Relaxed surfaces of VNi3 (Pmmn)

Miller indices refer to the conventional cell with roughly a = 4.9 Å, b = 4.1 Å, c = 4.3 Å. A slab's termination, or an adsorbate's site, needn't be the most stable one. Unless it was free, the lattice is the bulk crystal's, which may come from another functional.

A (001) slab (12 Ni and 4 V atoms), relaxed in RPBE:
16
Lattice="4.143 0 0 0 5.0259 0 0 0 21.9645" pbc="T T F"
Ni 0 1.253 7.354
Ni 0 3.773 7.354
Ni 2.071 0 7.963
V 2.071 2.513 8.125
V 0 0 9.419
Ni 0 2.513 9.538
Ni 2.071 1.261 10.251
Ni 2.071 3.765 10.251
Ni 0 1.252 11.713
Ni 0 3.774 11.713
Ni 2.071 0 12.426
V 2.071 2.513 12.545
V 0 0 13.839
Ni 0 2.513 14.001
Ni 2.071 1.26 14.61
Ni 2.071 3.766 14.61

A (001) slab with C added as an adsorbate (1 C, 24 Ni and 8 V atoms), relaxed in RPBE with the first 16 atoms held:
33
Lattice="4.143 5.0259 0 -4.143 5.0259 0 0 0 21.9645" pbc="T T F"
Ni 0 1.253 6.104
Ni 0 3.773 6.104
Ni 0 6.279 6.104
Ni 0 8.799 6.104
Ni -2.071 5.026 6.713
Ni 2.071 5.026 6.713
V -2.071 2.513 6.875
V 2.071 2.513 6.875
V 0 0 8.169
V 0 5.026 8.169
Ni 0 2.513 8.288
Ni 0 7.539 8.288
Ni -2.071 3.765 9.001
Ni 2.071 3.765 9.001
Ni -2.071 6.287 9.001
Ni 2.071 6.287 9.001
Ni 0 6.303 10.441
Ni 0 1.263 10.466
Ni 0 3.797 10.455
Ni 0 8.822 10.455
Ni -2.081 5.019 11.194
Ni 2.081 5.019 11.194
V -2.041 7.526 11.288
V 2.041 7.526 11.288
V 0 0.007 12.623
V 0 5.247 12.637
Ni 0 2.423 12.659
Ni 0 7.703 12.809
Ni -1.891 3.788 13.427
Ni 1.891 3.788 13.427
Ni -2.035 6.312 13.376
Ni 2.035 6.312 13.376
C 0 3.775 13.896

A (001) slab with C added as an adsorbate (1 C, 24 Ni and 8 V atoms), relaxed in RPBE with the first 16 atoms held:
33
Lattice="4.143 5.0259 0 -4.143 5.0259 0 0 0 21.9645" pbc="T T F"
Ni 0 1.253 6.104
Ni 0 3.773 6.104
Ni 0 6.279 6.104
Ni 0 8.799 6.104
Ni -2.071 5.026 6.713
Ni 2.071 5.026 6.713
V -2.071 2.513 6.875
V 2.071 2.513 6.875
V 0 0 8.169
V 0 5.026 8.169
Ni 0 2.513 8.288
Ni 0 7.539 8.288
Ni -2.071 3.765 9.001
Ni 2.071 3.765 9.001
Ni -2.071 6.287 9.001
Ni 2.071 6.287 9.001
Ni -0.015 1.25 10.463
Ni 0.008 3.77 10.467
Ni 0.008 6.282 10.467
Ni -0.015 8.802 10.463
Ni -2.043 5.026 11.146
Ni 2.074 5.026 11.195
V 2.054 2.501 11.28
V 2.054 7.551 11.28
V -0.024 5.026 12.595
Ni 0.005 2.498 12.717
V -4.026 5.026 12.69
Ni 0.005 7.553 12.717
Ni -2.038 3.756 13.37
Ni -2.038 6.295 13.37
Ni 1.99 3.764 13.463
Ni 1.99 6.288 13.463
C 3.081 5.026 14.165

A (001) slab with O added as an adsorbate (24 Ni, 1 O and 8 V atoms), relaxed in RPBE with the first 16 atoms held:
33
Lattice="4.143 5.0259 0 -4.143 5.0259 0 0 0 21.9645" pbc="T T F"
Ni 0 1.253 6.104
Ni 0 3.773 6.104
Ni 0 6.279 6.104
Ni 0 8.799 6.104
Ni -2.071 5.026 6.713
Ni 2.071 5.026 6.713
V -2.071 2.513 6.875
V 2.071 2.513 6.875
V 0 0 8.169
V 0 5.026 8.169
Ni 0 2.513 8.288
Ni 0 7.539 8.288
Ni -2.071 3.765 9.001
Ni 2.071 3.765 9.001
Ni -2.071 6.287 9.001
Ni 2.071 6.287 9.001
Ni 0.009 1.246 10.48
Ni -0.01 3.774 10.457
Ni -0.011 6.278 10.456
Ni 0.01 8.805 10.482
Ni 2.055 5.025 11.144
Ni -2.076 5.026 11.178
V 2.066 2.518 11.272
V 2.066 7.533 11.273
V 0.036 5.025 12.567
Ni -0.054 2.537 12.709
Ni -0.054 7.514 12.709
V 4.098 5.027 12.761
Ni 2.052 3.77 13.341
Ni 2.052 6.282 13.343
Ni -2.005 3.757 13.452
Ni -2.006 6.295 13.453
O -3.179 5.026 14.241

A (001) slab with O added as an adsorbate (24 Ni, 1 O and 8 V atoms), relaxed in RPBE with the first 16 atoms held:
33
Lattice="4.143 5.0259 0 -4.143 5.0259 0 0 0 21.9645" pbc="T T F"
Ni 0 1.253 6.104
Ni 0 3.773 6.104
Ni 0 6.279 6.104
Ni 0 8.799 6.104
Ni -2.071 5.026 6.713
Ni 2.071 5.026 6.713
V -2.071 2.513 6.875
V 2.071 2.513 6.875
V 0 0 8.169
V 0 5.026 8.169
Ni 0 2.513 8.288
Ni 0 7.539 8.288
Ni -2.071 3.765 9.001
Ni 2.071 3.765 9.001
Ni -2.071 6.287 9.001
Ni 2.071 6.287 9.001
Ni 0 8.776 10.439
Ni 0 1.237 10.466
Ni 0 3.754 10.495
Ni 0 6.256 10.453
Ni -2.085 5.038 11.185
Ni 2.085 5.038 11.186
V -2.047 7.548 11.263
V 2.048 7.547 11.264
V 0 5.053 12.587
Ni 0 2.591 12.726
V -0.001 9.995 12.687
Ni -0.002 7.497 12.78
Ni -2.116 3.767 13.329
Ni 2.116 3.77 13.33
Ni -2.081 6.305 13.386
Ni 2.076 6.302 13.385
O 0.018 1.141 14.03

A (010) slab (18 Ni and 6 V atoms), relaxed in RPBE:
24
Lattice="4.4273 0 0 0 5.0259 0 0 0 24.9175" pbc="T T F"
Ni 0.754 1.291 7.314
Ni 2.935 2.513 7.279
Ni 0.754 3.735 7.314
V 2.899 0 7.418
V 1.528 2.513 9.309
Ni 1.478 0 9.363
Ni 3.691 1.26 9.362
Ni 3.691 3.766 9.362
V 2.903 0 11.428
Ni 0.721 1.257 11.42
Ni 2.949 2.513 11.428
Ni 0.721 3.769 11.42
Ni 1.478 0 13.49
Ni 3.706 1.256 13.498
V 1.524 2.513 13.49
Ni 3.706 3.77 13.498
V 2.899 0 15.608
Ni 0.737 1.253 15.555
Ni 2.949 2.513 15.554
Ni 0.737 3.773 15.555
V 1.528 2.513 17.499
Ni 1.493 0 17.638
Ni 3.673 1.222 17.603
Ni 3.673 3.804 17.603

A (010) slab with C added as an adsorbate (1 C, 36 Ni and 12 V atoms), relaxed in RPBE with the first 24 atoms held:
49
Lattice="4.4273 5.0259 0 -4.4273 5.0259 0 0 0 24.9175" pbc="T T F"
Ni -1.493 2.513 6.029
Ni -1.493 7.539 6.029
Ni 0.754 1.291 6.064
Ni 0.754 3.735 6.064
Ni 0.754 6.317 6.064
Ni 0.754 8.761 6.064
V -1.528 5.026 6.168
V 2.899 5.026 6.168
Ni -0.737 1.26 8.112
V 1.528 2.513 8.059
Ni -0.737 3.766 8.112
Ni -2.949 5.026 8.113
Ni 1.478 5.026 8.113
Ni -0.737 6.286 8.112
V 1.528 7.539 8.059
Ni -0.737 8.792 8.112
Ni 0.721 1.257 10.17
Ni -1.478 2.513 10.178
Ni 0.721 3.769 10.17
V -1.524 5.026 10.178
V 2.903 5.026 10.178
Ni 0.721 6.283 10.17
Ni -1.478 7.539 10.178
Ni 0.721 8.795 10.17
Ni -0.735 3.771 12.249
Ni -2.961 5.033 12.241
Ni 1.474 5.026 12.236
Ni -0.731 6.286 12.235
V 1.526 7.544 12.239
Ni -0.723 8.795 12.245
Ni -0.724 1.258 12.255
V 1.52 2.51 12.254
Ni 0.736 1.278 14.331
Ni -1.491 2.5 14.318
Ni 0.723 3.78 14.295
V -1.53 5.043 14.326
V 2.886 5.02 14.337
Ni 0.717 6.293 14.283
Ni -1.46 7.552 14.312
Ni 0.737 8.818 14.31
V 1.465 7.552 16.249
Ni -0.767 3.825 16.313
Ni -0.853 1.275 16.428
V 1.545 2.635 16.352
Ni 1.451 5.059 16.353
Ni -0.73 6.282 16.35
Ni -0.77 8.839 16.366
Ni -2.922 4.947 16.476
C 0.689 1.269 17.341

A (010) slab with C added as an adsorbate (1 C, 36 Ni and 12 V atoms), relaxed in RPBE with the first 24 atoms held:
49
Lattice="4.4273 5.0259 0 -4.4273 5.0259 0 0 0 24.9175" pbc="T T F"
Ni -1.493 2.513 6.029
Ni -1.493 7.539 6.029
Ni 0.754 1.291 6.064
Ni 0.754 3.735 6.064
Ni 0.754 6.317 6.064
Ni 0.754 8.761 6.064
V -1.528 5.026 6.168
V 2.899 5.026 6.168
Ni -0.737 1.26 8.112
V 1.528 2.513 8.059
Ni -0.737 3.766 8.112
Ni -2.949 5.026 8.113
Ni 1.478 5.026 8.113
Ni -0.737 6.286 8.112
V 1.528 7.539 8.059
Ni -0.737 8.792 8.112
Ni 0.721 1.257 10.17
Ni -1.478 2.513 10.178
Ni 0.721 3.769 10.17
V -1.524 5.026 10.178
V 2.903 5.026 10.178
Ni 0.721 6.283 10.17
Ni -1.478 7.539 10.178
Ni 0.721 8.795 10.17
V 1.523 2.511 12.234
Ni -0.722 3.764 12.249
Ni -2.951 5.028 12.23
Ni 1.471 5.023 12.243
Ni -0.724 6.28 12.246
Ni -0.732 8.796 12.234
Ni -0.728 1.254 12.252
V 1.525 7.534 12.257
Ni 0.721 1.253 14.31
Ni -1.491 2.507 14.321
Ni 0.726 3.773 14.321
V -1.528 5.017 14.348
V 2.886 5.018 14.321
Ni 0.736 6.285 14.319
Ni -1.476 7.54 14.3
Ni 0.715 8.812 14.271
V 1.53 2.512 16.249
Ni -0.737 8.807 16.338
Ni -0.662 1.225 16.437
Ni -0.777 3.798 16.363
Ni -2.932 5.045 16.36
Ni -0.778 6.256 16.36
V 1.495 7.623 16.355
Ni 1.425 4.948 16.477
C 2.254 6.248 17.412

A (010) slab with C added as an adsorbate (1 C, 36 Ni and 12 V atoms), relaxed in RPBE with the first 24 atoms held:
49
Lattice="4.4273 5.0259 0 -4.4273 5.0259 0 0 0 24.9175" pbc="T T F"
Ni -1.493 2.513 6.029
Ni -1.493 7.539 6.029
Ni 0.754 1.291 6.064
Ni 0.754 3.735 6.064
Ni 0.754 6.317 6.064
Ni 0.754 8.761 6.064
V -1.528 5.026 6.168
V 2.899 5.026 6.168
Ni -0.737 1.26 8.112
V 1.528 2.513 8.059
Ni -0.737 3.766 8.112
Ni -2.949 5.026 8.113
Ni 1.478 5.026 8.113
Ni -0.737 6.286 8.112
V 1.528 7.539 8.059
Ni -0.737 8.792 8.112
Ni 0.721 1.257 10.17
Ni -1.478 2.513 10.178
Ni 0.721 3.769 10.17
V -1.524 5.026 10.178
V 2.903 5.026 10.178
Ni 0.721 6.283 10.17
Ni -1.478 7.539 10.178
Ni 0.721 8.795 10.17
V 1.527 2.516 12.237
Ni -0.727 3.769 12.25
Ni -2.957 5.026 12.239
Ni 1.477 5.026 12.249
Ni -0.727 6.283 12.25
V 1.527 7.535 12.237
Ni -0.725 1.257 12.252
Ni -0.725 8.795 12.252
Ni 0.724 1.255 14.333
Ni -1.507 2.523 14.327
Ni 0.701 3.771 14.328
V -1.56 5.026 14.269
Ni 0.701 6.281 14.328
Ni -1.507 7.529 14.327
Ni 0.724 8.796 14.333
V 2.895 5.026 14.354
V 1.522 2.551 16.29
V 1.522 7.501 16.29
Ni -0.767 1.237 16.371
Ni -0.697 3.735 16.43
Ni 1.51 5.026 16.374
Ni -0.697 6.316 16.43
Ni -0.767 8.815 16.371
Ni -3.03 5.026 16.465
C -1.494 5.026 17.377

A (010) slab with O added as an adsorbate (36 Ni, 1 O and 12 V atoms), relaxed in RPBE with the first 24 atoms held:
49
Lattice="4.4273 5.0259 0 -4.4273 5.0259 0 0 0 24.9175" pbc="T T F"
Ni -1.493 2.513 6.029
Ni -1.493 7.539 6.029
Ni 0.754 1.291 6.064
Ni 0.754 3.735 6.064
Ni 0.754 6.317 6.064
Ni 0.754 8.761 6.064
V -1.528 5.026 6.168
V 2.899 5.026 6.168
Ni -0.737 1.26 8.112
V 1.528 2.513 8.059
Ni -0.737 3.766 8.112
Ni -2.949 5.026 8.113
Ni 1.478 5.026 8.113
Ni -0.737 6.286 8.112
V 1.528 7.539 8.059
Ni -0.737 8.792 8.112
Ni 0.721 1.257 10.17
Ni -1.478 2.513 10.178
Ni 0.721 3.769 10.17
V -1.524 5.026 10.178
V 2.903 5.026 10.178
Ni 0.721 6.283 10.17
Ni -1.478 7.539 10.178
Ni 0.721 8.795 10.17
Ni -0.718 1.253 12.246
Ni -0.733 3.77 12.23
Ni -2.952 5.026 12.248
Ni 1.475 5.034 12.232
V 1.519 7.536 12.233
V 1.525 2.511 12.257
Ni -0.725 6.279 12.253
Ni -0.719 8.788 12.256
Ni 0.725 3.78 14.249
Ni 0.744 1.263 14.326
Ni -1.48 2.508 14.282
V -1.528 5.012 14.33
V 2.895 5.018 14.337
Ni 0.709 6.274 14.326
Ni -1.492 7.52 14.316
Ni 0.736 8.813 14.326
V 1.536 7.518 16.225
Ni -0.801 1.213 16.331
Ni -0.686 3.737 16.308
Ni -0.748 8.84 16.318
V 1.553 2.527 16.369
Ni 1.496 4.99 16.368
Ni -0.672 6.231 16.448
Ni -2.926 4.93 16.456
O -2.264 6.39 17.564

A (010) slab with O added as an adsorbate (36 Ni, 1 O and 12 V atoms), relaxed in RPBE with the first 24 atoms held:
49
Lattice="4.4273 5.0259 0 -4.4273 5.0259 0 0 0 24.9175" pbc="T T F"
Ni -1.493 2.513 6.029
Ni -1.493 7.539 6.029
Ni 0.754 1.291 6.064
Ni 0.754 3.735 6.064
Ni 0.754 6.317 6.064
Ni 0.754 8.761 6.064
V -1.528 5.026 6.168
V 2.899 5.026 6.168
Ni -0.737 1.26 8.112
V 1.528 2.513 8.059
Ni -0.737 3.766 8.112
Ni -2.949 5.026 8.113
Ni 1.478 5.026 8.113
Ni -0.737 6.286 8.112
V 1.528 7.539 8.059
Ni -0.737 8.792 8.112
Ni 0.721 1.257 10.17
Ni -1.478 2.513 10.178
Ni 0.721 3.769 10.17
V -1.524 5.026 10.178
V 2.903 5.026 10.178
Ni 0.721 6.283 10.17
Ni -1.478 7.539 10.178
Ni 0.721 8.795 10.17
Ni -0.736 1.251 12.245
V 1.519 2.516 12.249
Ni -0.726 3.77 12.247
Ni -2.952 5.027 12.239
Ni 1.466 5.019 12.239
Ni -0.72 6.284 12.246
V 1.523 7.535 12.233
Ni -0.73 8.794 12.236
Ni 0.728 1.242 14.284
Ni -1.476 2.522 14.299
Ni 0.736 3.737 14.308
Ni 0.722 6.249 14.315
Ni -1.468 7.526 14.285
Ni 0.726 8.787 14.276
V -1.531 5.018 14.363
V 2.877 5.012 14.354
V 1.517 7.509 16.22
Ni -0.764 1.176 16.299
Ni -0.7 8.789 16.316
V 1.515 2.457 16.364
Ni -2.945 5.009 16.359
Ni -0.8 6.255 16.351
Ni -0.823 3.742 16.458
Ni 1.461 5.082 16.468
O 0.799 3.543 17.54
